Relaxed surfaces of CsGaS2O8 (P-3)

Miller indices refer to the conventional cell with roughly a = 4.8 Å, c = 8.9 Å. A slab's termination, or an adsorbate's site, needn't be the most stable one. Unless it was free, the lattice is the bulk crystal's, which may come from another functional.

A (0001) slab (4 Cs, 4 Ga, 32 O and 8 S atoms), relaxed in r2SCAN+rVV10:
48
Lattice="4.779 0 0 0 8.2774 0 0 0 33.8998" pbc="T T F"
Cs 4.747 8.245 8.617
O 2.356 1.44 9.443
O 0.033 5.459 9.463
S 2.369 1.412 10.901
S 0.021 5.487 10.908
O 1.524 0.265 11.354
O 3.768 1.205 11.364
O 1.821 2.668 11.443
O 1.405 5.379 11.443
O 4.229 6.802 11.364
O 3.976 4.381 11.453
Ga 2.4 4.158 12.567
Ga 4.768 8.259 12.557
O 0.556 1.463 13.69
O 3.394 2.923 13.724
O 2.948 5.622 13.749
O 0.981 7.053 13.722
O 3.198 8.039 13.684
O 0.856 3.874 13.752
S 0.008 2.743 14.213
S 2.379 6.915 14.214
O 0.005 2.709 15.665
O 2.386 6.95 15.664
Cs 2.393 4.144 16.888
Cs 4.776 8.273 17.012
O 2.384 1.43 18.235
O 0.003 5.466 18.236
S 2.382 1.396 19.687
S 0.01 5.501 19.686
O 1.533 0.265 20.148
O 3.774 1.215 20.176
O 1.833 2.676 20.21
O 3.97 4.377 20.216
O 1.408 5.363 20.178
O 4.221 6.794 20.151
Ga 2.4 4.157 21.343
Ga 4.769 8.259 21.333
O 3.193 8.035 22.446
O 0.568 1.471 22.457
O 3.4 2.934 22.536
O 0.865 3.874 22.546
O 2.94 5.614 22.536
O 0.985 7.037 22.457
S 0.021 2.727 22.999
S 2.369 6.93 22.992
O 2.357 6.957 24.436
O 0.033 2.699 24.457
Cs 2.421 4.171 25.283

A (01-12) slab (4 Cs, 4 Ga, 32 O and 8 S atoms), relaxed in r2SCAN+rVV10 with the first 20 atoms held:
48
Lattice="4.779 0 0 0 12.052 0 0 0 27.6905" pbc="T T F"
O 3.223 1.013 11.729
S 2.389 2.147 12.21
O 3.784 10.372 12.248
Ga 0 0 12.341
Cs 2.389 6.026 12.341
O 0.995 1.68 12.435
S 2.389 9.905 12.472
O 1.556 11.039 12.954
O 2.95 2.672 13.484
O 2.389 8.85 13.469
O 4.218 0.17 14.206
O 0 6.045 14.222
O 0.834 3.856 14.737
S 0 4.99 15.219
O 1.394 1.162 15.256
Ga 2.389 2.843 15.349
Cs 0 8.869 15.349
O 3.385 4.523 15.443
S 0 0.695 15.48
O 3.945 1.829 15.962
O 4.34 6.417 8.11
O 0.042 0.526 8.272
O 0.914 10.348 8.617
O 1.423 7.702 8.963
S 0.035 11.44 9.147
Cs 4.752 3.397 9.22
S 0.031 7.157 9.251
O 3.417 10.917 9.281
Ga 2.333 9.315 9.4
O 3.963 8.368 9.561
O 0.103 6.339 10.468
O 0.557 11.818 10.498
O 2.387 3.198 11.202
O 1.819 9.356 11.212
O 0.57 5.538 16.479
O 0.002 11.697 16.488
O 1.832 3.077 17.193
O 2.286 8.556 17.222
O 3.205 6.527 18.13
Ga 0.056 5.579 18.291
O 3.751 3.977 18.41
S 2.359 7.738 18.44
S 2.354 3.455 18.543
Cs 2.416 11.497 18.471
O 0.967 7.192 18.727
O 1.475 4.547 19.074
O 2.347 2.316 19.418
O 2.828 8.478 19.58

A (11-20) slab (5 Cs, 5 Ga, 40 O and 10 S atoms), relaxed in r2SCAN+rVV10:
60
Lattice="8.2774 0 0 0 8.7599 0 0 0 28.7267" pbc="T T F"
O 4.569 7.607 8.606
O 2.59 2.515 8.677
O 6.976 7.742 8.964
O 1.458 0.47 9.315
Cs 0.149 4.534 9.33
S 5.6 7.205 9.502
O 5.775 5.773 9.689
S 2.305 1.685 9.815
Ga 8.138 8.692 10.005
O 3.594 1.127 10.355
O 7.103 1.368 10.525
O 1.55 2.348 10.867
O 5.472 7.838 10.881
O 0.241 7.381 11.257
O 2.652 7.574 11.437
Cs 4.14 4.247 11.785
Ga 4.141 0.058 11.873
S 6.91 1.781 11.97
O 7.001 3.219 12.019
O 1.509 5.569 12.105
S 1.451 7.011 12.082
O 5.571 1.34 12.421
O 7.978 1.111 12.751
O 2.946 1.116 13.024
O 1.267 7.566 13.443
O 4.454 7.676 13.437
O 6.851 7.577 13.821
O 5.456 5.682 14.312
S 5.51 7.131 14.324
Ga 0 0 14.363
S 2.767 1.629 14.402
O 2.821 3.078 14.414
Cs 0 4.38 14.363
O 1.426 1.183 14.906
O 3.823 1.084 15.29
O 7.01 1.194 15.284
O 5.332 7.644 15.702
O 0.3 7.649 15.976
O 2.707 7.42 16.306
S 6.826 1.749 16.645
O 6.768 3.191 16.621
O 1.277 5.541 16.708
S 1.367 6.979 16.757
Cs 4.138 4.513 16.942
Ga 4.136 8.702 16.854
O 5.626 1.186 17.29
O 8.037 1.379 17.47
O 2.805 0.922 17.845
O 6.727 6.412 17.86
O 1.174 7.392 18.202
O 4.683 7.633 18.372
Ga 0.139 0.068 18.722
S 5.973 7.075 18.912
O 2.503 2.987 19.038
S 2.678 1.555 19.224
Cs 8.128 4.225 19.397
O 6.819 8.29 19.412
O 1.301 1.018 19.762
O 3.709 1.153 20.121
O 5.687 6.245 20.05

A (10-10) slab (3 Cs, 3 Ga, 24 O and 6 S atoms), relaxed in r2SCAN+rVV10:
36
Lattice="4.779 0 0 0 8.7599 0 0 0 29.9894" pbc="T T F"
O 4.314 8.507 8.638
O 4.64 6.071 8.967
S 0.007 7.428 9.455
O 1.506 7.571 9.769
Cs 2.389 4.576 10.402
O 4.057 7.501 10.82
Ga 2.487 8.553 11.03
O 1.028 1.127 11.057
O 3.493 1.251 11.8
S 0.126 1.656 12.115
O 0.173 3.104 12.132
O 1.809 7.578 12.491
O 0.534 1.105 13.434
O 2.381 5.605 13.712
S 2.391 7.049 13.749
O 3.795 7.532 13.876
O 1.57 7.566 14.876
Ga 0 0 14.995
Cs 0 4.38 14.995
O 3.209 1.194 15.113
O 0.984 1.228 16.114
S 2.388 1.711 16.241
O 2.398 3.155 16.277
O 4.245 7.655 16.555
O 2.97 1.182 17.499
O 4.606 5.656 17.858
S 4.653 7.104 17.874
O 1.286 7.509 18.189
O 3.751 7.633 18.933
Ga 2.292 0.207 18.959
O 0.722 1.259 19.17
Cs 2.39 4.184 19.587
O 3.273 1.189 20.22
S 4.772 1.332 20.534
O 0.139 2.689 21.022
O 0.465 0.253 21.351

A (11-20) slab (5 Cs, 5 Ga, 40 O and 10 S atoms), relaxed in r2SCAN+rVV10 with the first 18 atoms held:
60
Lattice="8.2774 0 0 0 8.7599 0 0 0 27.9282" pbc="T T F"
O 5.611 1.157 12.135
O 8.027 1.157 12.408
O 2.917 1.157 12.57
O 1.222 7.603 12.969
O 4.39 7.603 13.13
O 6.805 7.603 13.403
Ga 0 0 13.964
S 2.759 1.65 13.964
O 2.759 3.102 13.964
Cs 0 4.38 13.964
O 5.518 5.658 13.964
S 5.518 7.109 13.964
O 1.473 1.157 14.525
O 3.888 1.157 14.798
O 7.055 1.157 14.959
O 5.361 7.603 15.358
O 0.251 7.603 15.52
O 2.666 7.603 15.793
O 4.51 7.575 8.242
O 2.631 2.482 8.275
O 6.913 7.784 8.562
O 1.442 0.471 8.917
Cs 0.133 4.501 8.923
S 5.566 7.191 9.117
O 5.79 5.762 9.273
S 2.315 1.671 9.42
Ga 8.112 8.7 9.589
O 3.583 1.09 9.982
O 7.083 1.345 10.195
O 1.553 2.362 10.448
O 5.436 7.785 10.513
O 0.233 7.343 10.783
O 2.649 7.522 11.017
Cs 4.109 4.267 11.383
Ga 4.11 0.001 11.52
S 6.883 1.729 11.646
S 1.422 6.991 11.643
O 6.87 3.169 11.7
O 1.463 5.551 11.705
O 6.814 3.209 16.223
O 1.408 5.591 16.228
S 6.855 1.769 16.285
S 1.394 7.031 16.282
Ga 4.168 -0.001 16.408
Cs 4.168 4.492 16.545
O 5.629 1.238 16.911
O 8.045 1.417 17.145
O 2.841 0.975 17.415
O 6.725 6.398 17.48
O 1.194 7.415 17.733
O 4.694 7.669 17.946
Ga 0.165 0.06 18.339
S 5.962 7.089 18.509
O 2.487 2.998 18.656
S 2.711 1.569 18.811
Cs 8.144 4.259 19.005
O 6.836 8.289 19.011
O 1.364 0.976 19.366
O 3.767 1.185 19.686
O 5.646 6.278 19.653

A (0001) slab (6 Cs, 6 Ga, 48 O and 12 S atoms), relaxed in r2SCAN+rVV10 with the first 26 atoms held:
72
Lattice="4.779 0 0 0 8.2774 0 0 0 42.6597" pbc="T T F"
Cs 0 0 16.95
Cs 2.389 4.139 16.95
O 2.389 1.38 18.228
O 0 5.518 18.228
S 2.389 1.38 19.679
S 0 5.518 19.679
O 1.556 0.251 20.173
O 3.784 1.222 20.173
O 1.829 2.666 20.173
O 3.945 4.39 20.173
O 1.394 5.361 20.173
O 4.218 6.805 20.173
Ga 0 0 21.33
Ga 2.389 4.139 21.33
O 0.561 1.473 22.487
O 3.385 2.917 22.487
O 0.834 3.888 22.487
O 2.95 5.611 22.487
O 0.995 7.055 22.487
O 3.223 8.027 22.487
S 0 2.759 22.98
S 2.389 6.898 22.98
O 0 2.759 24.432
O 2.389 6.898 24.432
Cs 0 0 25.71
Cs 2.389 4.139 25.71
Cs 4.749 8.248 8.616
O 2.359 1.429 9.452
O 0.03 5.47 9.463
S 2.37 1.408 10.909
S 0.02 5.49 10.907
O 1.527 0.263 11.368
O 3.769 1.206 11.375
O 1.819 2.665 11.445
O 3.974 4.382 11.447
O 1.404 5.378 11.44
O 4.23 6.804 11.37
Ga 2.4 4.156 12.563
Ga 4.769 8.26 12.568
O 0.555 1.463 13.709
O 3.394 2.923 13.721
O 0.854 3.877 13.743
O 2.952 5.62 13.738
O 0.984 7.052 13.728
O 3.202 8.036 13.701
S 0.006 2.752 14.216
S 2.382 6.906 14.217
O 0.001 2.735 15.668
O 2.389 6.924 15.668
O 2.388 1.404 26.992
O 0 5.492 26.992
S 2.384 1.387 28.444
S 0.007 5.511 28.442
O 1.536 0.262 28.916
O 3.775 1.216 28.939
O 1.405 5.365 28.931
O 4.217 6.796 28.921
O 1.835 2.676 28.951
O 3.966 4.38 28.959
Ga 2.4 4.156 30.092
Ga 4.768 8.26 30.096
O 0.571 1.473 31.215
O 0.985 7.038 31.22
O 3.194 8.034 31.213
O 3.399 2.933 31.285
O 0.862 3.876 31.291
O 2.939 5.612 31.289
S 0.02 2.731 31.75
S 2.37 6.926 31.752
O 0.031 2.709 33.208
O 2.359 6.946 33.197
Cs 2.419 4.168 34.044
